Relaxed structures: P63/mmc Ta2AlC(0001) on P63/mmc Ru(10-10)

8 cells of Ta2AlC(0001) on 6 of Ru(10-10), with [1-100] along [1-210]; the film is strained by +4.3% and +1.6% in the plane and −2.3% along its normal. The learned potential PET-MAD placed the film on the substrate, for up to three pairs of terminations. DFT then relaxed up to 6 Å on each side of the interface, with the rest of the substrate held and the rest of the film rigid, and the same atoms of each slab alone.

The interface (16 Al, 16 C, 60 Ru and 32 Ta atoms), relaxed in r2SCAN+rVV10:
124
Lattice="5.3983 0 0 0 12.8008 0 0 0 38.4" pbc="T T F"
Ru 0.001 3.196 7.503
Ru 2.7 3.196 7.503
Ru 0.001 7.463 7.503
Ru 2.7 7.463 7.503
Ru 0.001 11.73 7.503
Ru 2.7 11.73 7.503
Ru 1.352 1.063 8.165
Ru 4.051 1.063 8.165
Ru 1.352 5.33 8.165
Ru 4.051 5.33 8.165
Ru 1.352 9.597 8.165
Ru 4.051 9.597 8.165
Ru 1.349 3.199 9.688
Ru 4.048 3.199 9.688
Ru 1.349 7.466 9.688
Ru 4.048 7.466 9.688
Ru 1.349 11.732 9.688
Ru 4.048 11.732 9.688
Ru 0 1.065 10.458
Ru 2.699 1.065 10.458
Ru 0 5.331 10.458
Ru 2.699 5.331 10.458
Ru 0 9.598 10.458
Ru 2.699 9.598 10.458
Ru 2.698 3.2 12.042
Ru 5.397 3.2 12.042
Ru 2.698 7.466 12.042
Ru 5.397 7.466 12.042
Ru 2.698 11.733 12.042
Ru 5.397 11.733 12.042
Ru 1.347 1.064 12.816
Ru 4.05 1.065 12.817
Ru 1.349 5.333 12.817
Ru 4.048 5.332 12.817
Ru 1.35 9.601 12.817
Ru 4.046 9.602 12.816
Ru 1.331 3.203 14.392
Ru 4.063 3.202 14.401
Ru 1.365 7.463 14.401
Ru 4.03 7.463 14.392
Ru 1.345 11.732 14.395
Ru 4.045 11.734 14.396
Ru 2.697 1.073 15.095
Ru 5.396 1.064 15.144
Ru 2.697 5.327 15.131
Ru 5.396 5.339 15.13
Ru 2.697 9.601 15.144
Ru 5.396 9.592 15.096
Ru 2.682 3.194 16.637
Ru 5.382 7.472 16.636
Ru 2.689 11.749 16.692
Ru 5.389 11.717 16.695
Ru 0.009 3.206 16.77
Ru 2.709 7.46 16.772
Ru 1.381 1.052 17.434
Ru 4.003 1.084 17.44
Ru 1.305 9.581 17.44
Ru 4.079 9.614 17.435
Ru 4.037 5.306 17.46
Ru 1.336 5.36 17.46
Ta 2.734 2.93 19.333
Ta 0.034 7.715 19.33
Ta 0.078 10.879 19.476
Ta 2.777 12.567 19.471
Ta 0.025 1.347 19.57
Ta 0.05 4.538 19.58
Ta 2.748 6.111 19.581
Ta 2.725 9.298 19.571
C 1.891 1.329 20.735
C 4.522 2.939 20.731
C 1.821 7.708 20.732
C 4.59 9.317 20.736
C 1.87 10.943 20.717
C 4.568 12.503 20.716
C 1.881 4.511 20.76
C 4.581 6.135 20.761
Ta 3.675 1.329 21.954
Ta 0.998 2.915 21.955
Ta 3.667 4.503 21.975
Ta 0.968 6.144 21.975
Ta 3.698 7.731 21.955
Ta 0.976 9.317 21.955
Ta 3.677 10.932 21.953
Ta 0.978 12.516 21.953
Al 0.097 1.323 24.142
Al 2.796 2.923 24.142
Al 0.097 4.523 24.142
Al 2.796 6.123 24.142
Al 0.097 7.723 24.142
Al 2.796 9.323 24.142
Al 0.097 10.924 24.142
Al 2.796 12.524 24.142
Ta 3.686 1.322 26.329
Ta 0.987 2.923 26.329
Ta 3.686 4.523 26.329
Ta 0.987 6.123 26.329
Ta 3.686 7.723 26.329
Ta 0.987 9.323 26.329
Ta 3.686 10.923 26.329
Ta 0.987 12.523 26.329
C 1.883 1.321 27.551
C 4.582 2.922 27.551
C 1.883 4.522 27.551
C 4.582 6.122 27.551
C 1.883 7.722 27.551
C 4.582 9.322 27.551
C 1.883 10.922 27.551
C 4.582 12.522 27.551
Ta 0.077 1.321 28.765
Ta 2.776 2.921 28.765
Ta 0.077 4.521 28.765
Ta 2.776 6.121 28.765
Ta 0.077 7.721 28.765
Ta 2.776 9.321 28.765
Ta 0.077 10.921 28.765
Ta 2.776 12.521 28.765
Al 3.68 1.32 30.946
Al 0.981 2.92 30.946
Al 3.68 4.52 30.946
Al 0.981 6.12 30.946
Al 3.68 7.72 30.946
Al 0.981 9.32 30.946
Al 3.68 10.921 30.946
Al 0.981 12.521 30.946

The strained slab of P63/mmc Ta2AlC(0001) alone (16 Al, 16 C and 32 Ta atoms), relaxed in r2SCAN+rVV10:
64
Lattice="5.3983 0 0 0 12.8008 0 0 0 25.6" pbc="T T F"
Ta 0.046 1.324 7.121
Ta 2.745 2.924 7.121
Ta 0.046 4.524 7.121
Ta 2.745 6.124 7.121
Ta 0.046 7.724 7.121
Ta 2.745 9.324 7.121
Ta 0.046 10.924 7.121
Ta 2.745 12.524 7.121
C 1.857 1.323 8.261
C 4.556 2.924 8.261
C 1.857 4.524 8.261
C 4.556 6.124 8.261
C 1.857 7.724 8.261
C 4.556 9.324 8.261
C 1.857 10.924 8.261
C 4.556 12.524 8.261
Ta 3.664 1.323 9.495
Ta 0.965 2.924 9.495
Ta 3.664 4.524 9.495
Ta 0.965 6.124 9.495
Ta 3.664 7.724 9.495
Ta 0.965 9.324 9.495
Ta 3.664 10.924 9.495
Ta 0.965 12.524 9.495
Al 0.078 1.324 11.7
Al 2.777 2.924 11.7
Al 0.078 4.524 11.7
Al 2.777 6.124 11.7
Al 0.078 7.724 11.7
Al 2.777 9.324 11.7
Al 0.078 10.924 11.7
Al 2.777 12.524 11.7
Ta 3.667 1.323 13.887
Ta 0.968 2.923 13.887
Ta 3.667 4.523 13.887
Ta 0.968 6.124 13.887
Ta 3.667 7.724 13.887
Ta 0.968 9.324 13.887
Ta 3.667 10.924 13.887
Ta 0.968 12.524 13.887
C 1.864 1.322 15.11
C 4.564 2.922 15.11
C 1.864 4.522 15.11
C 4.564 6.123 15.11
C 1.864 7.723 15.11
C 4.564 9.323 15.11
C 1.864 10.923 15.11
C 4.564 12.523 15.11
Ta 0.058 1.322 16.323
Ta 2.757 2.922 16.323
Ta 0.058 4.522 16.323
Ta 2.757 6.122 16.323
Ta 0.058 7.722 16.323
Ta 2.757 9.322 16.323
Ta 0.058 10.922 16.323
Ta 2.757 12.522 16.323
Al 3.661 1.321 18.504
Al 0.962 2.921 18.504
Al 3.661 4.521 18.504
Al 0.962 6.121 18.504
Al 3.661 7.721 18.504
Al 0.962 9.321 18.504
Al 3.661 10.921 18.504
Al 0.962 12.521 18.504

The interface (16 Al, 16 C, 60 Ru and 32 Ta atoms), relaxed in r2SCAN+rVV10:
124
Lattice="5.3983 0 0 0 12.8008 0 0 0 38.4" pbc="T T F"
Ru 0.001 3.196 7.649
Ru 2.7 3.196 7.649
Ru 0.001 7.463 7.649
Ru 2.7 7.463 7.649
Ru 0.001 11.73 7.649
Ru 2.7 11.73 7.649
Ru 1.352 1.063 8.31
Ru 4.051 1.063 8.31
Ru 1.352 5.33 8.31
Ru 4.051 5.33 8.31
Ru 1.352 9.597 8.31
Ru 4.051 9.597 8.31
Ru 1.349 3.199 9.834
Ru 4.048 3.199 9.834
Ru 1.349 7.466 9.834
Ru 4.048 7.466 9.834
Ru 1.349 11.732 9.834
Ru 4.048 11.732 9.834
Ru 0 1.065 10.604
Ru 2.699 1.065 10.604
Ru 0 5.331 10.604
Ru 2.699 5.331 10.604
Ru 0 9.598 10.604
Ru 2.699 9.598 10.604
Ru 2.698 3.2 12.188
Ru 5.397 3.2 12.188
Ru 2.698 7.466 12.188
Ru 5.397 7.466 12.188
Ru 2.698 11.733 12.188
Ru 5.397 11.733 12.188
Ru 1.349 5.333 12.949
Ru 1.35 1.063 12.958
Ru 4.047 1.064 12.961
Ru 4.05 5.332 12.954
Ru 1.35 9.603 12.958
Ru 4.047 9.602 12.96
Ru 1.34 3.195 14.53
Ru 4.054 3.187 14.535
Ru 1.341 7.47 14.528
Ru 4.053 7.477 14.53
Ru 4.027 11.734 14.541
Ru 1.353 11.734 14.554
Ru 2.689 1.053 15.323
Ru 5.391 1.067 15.305
Ru 2.713 5.332 15.25
Ru 5.383 5.331 15.295
Ru 2.689 9.613 15.322
Ru 5.391 9.601 15.299
Ru 0.007 3.22 16.815
Ru 2.674 3.193 16.767
Ru 0.002 7.445 16.802
Ru 2.678 7.475 16.766
Ru 5.358 11.733 16.774
Ru 2.713 11.731 16.88
Ru 1.383 5.344 17.518
Ru 1.319 1.023 17.643
Ru 4.046 1.154 17.606
Ru 4.027 5.331 17.631
Ru 4.051 9.511 17.601
Ru 1.317 9.633 17.644
Al 0.002 11.696 19.245
Al 2.715 3.632 19.262
Al 2.73 6.997 19.269
Al 0.1 2.36 19.382
Al 0.098 8.23 19.36
Al 2.822 0.273 19.494
Al 2.82 10.325 19.506
Al 0.17 5.274 19.572
Ta 0.988 0.5 21.581
Ta 3.699 2.097 21.593
Ta 1.015 3.685 21.636
Ta 3.69 5.298 21.582
Ta 1.015 6.91 21.631
Ta 3.702 8.499 21.593
Ta 0.988 10.096 21.58
Ta 3.712 11.7 21.646
C 4.597 0.51 22.818
C 1.897 2.079 22.811
C 4.581 3.704 22.802
C 1.903 5.298 22.823
C 4.582 6.892 22.8
C 1.897 8.516 22.808
C 4.598 10.088 22.818
C 1.873 11.698 22.799
Ta 2.778 0.498 24.025
Ta 0.082 2.099 24.028
Ta 2.787 3.694 24.035
Ta 0.08 5.299 24.023
Ta 2.786 6.903 24.033
Ta 0.082 8.497 24.027
Ta 2.779 10.098 24.023
Ta 0.088 11.699 24.035
Al 0.959 0.497 26.205
Al 3.659 2.097 26.205
Al 0.959 3.697 26.205
Al 3.659 5.297 26.205
Al 0.959 6.897 26.205
Al 3.659 8.498 26.205
Al 0.959 10.098 26.205
Al 3.659 11.698 26.205
Ta 2.769 0.5 28.39
Ta 0.07 2.1 28.39
Ta 2.769 3.7 28.39
Ta 0.07 5.301 28.39
Ta 2.769 6.901 28.39
Ta 0.07 8.501 28.39
Ta 2.769 10.101 28.39
Ta 0.07 11.701 28.39
C 4.575 0.5 29.576
C 1.875 2.1 29.576
C 4.575 3.7 29.576
C 1.875 5.3 29.576
C 4.575 6.9 29.576
C 1.875 8.5 29.576
C 4.575 10.1 29.576
C 1.875 11.7 29.576
Ta 0.974 0.499 30.811
Ta 3.673 2.099 30.811
Ta 0.974 3.699 30.811
Ta 3.673 5.299 30.811
Ta 0.974 6.899 30.811
Ta 3.673 8.499 30.811
Ta 0.974 10.099 30.811
Ta 3.673 11.7 30.811

The strained slab of P63/mmc Ta2AlC(0001) alone (16 Al, 16 C and 32 Ta atoms), relaxed in r2SCAN+rVV10:
64
Lattice="5.3983 0 0 0 12.8008 0 0 0 25.6" pbc="T T F"
Al 2.809 0.495 7.093
Al 0.108 2.096 7.093
Al 2.808 3.695 7.093
Al 0.109 5.295 7.094
Al 2.808 6.895 7.093
Al 0.109 8.495 7.093
Al 2.809 10.096 7.093
Al 0.109 11.697 7.093
Ta 0.998 0.499 9.275
Ta 3.696 2.099 9.276
Ta 0.998 3.698 9.276
Ta 3.697 5.299 9.276
Ta 0.998 6.899 9.276
Ta 3.697 8.499 9.275
Ta 0.998 10.1 9.275
Ta 3.697 11.699 9.276
C 4.593 0.498 10.491
C 1.893 2.098 10.491
C 4.593 3.698 10.491
C 1.894 5.298 10.491
C 4.593 6.898 10.491
C 1.894 8.498 10.49
C 4.593 10.098 10.49
C 1.893 11.698 10.49
Ta 2.788 0.499 11.713
Ta 0.09 2.099 11.713
Ta 2.789 3.7 11.713
Ta 0.089 5.3 11.714
Ta 2.789 6.9 11.713
Ta 0.09 8.5 11.713
Ta 2.788 10.099 11.713
Ta 0.09 11.699 11.713
Al 0.975 0.494 13.902
Al 3.674 2.094 13.902
Al 0.975 3.694 13.902
Al 3.674 5.294 13.902
Al 0.975 6.895 13.902
Al 3.674 8.495 13.902
Al 0.975 10.095 13.902
Al 3.674 11.695 13.902
Ta 2.784 0.498 16.087
Ta 0.085 2.098 16.087
Ta 2.784 3.698 16.087
Ta 0.085 5.298 16.087
Ta 2.784 6.898 16.087
Ta 0.085 8.498 16.087
Ta 2.784 10.098 16.087
Ta 0.085 11.698 16.087
C 4.59 0.497 17.272
C 1.891 2.097 17.272
C 4.59 3.697 17.272
C 1.891 5.297 17.272
C 4.59 6.897 17.272
C 1.891 8.497 17.272
C 4.59 10.097 17.272
C 1.891 11.698 17.272
Ta 0.99 0.496 18.507
Ta 3.689 2.096 18.507
Ta 0.99 3.696 18.507
Ta 3.689 5.296 18.507
Ta 0.99 6.896 18.507
Ta 3.689 8.496 18.507
Ta 0.99 10.097 18.507
Ta 3.689 11.697 18.507
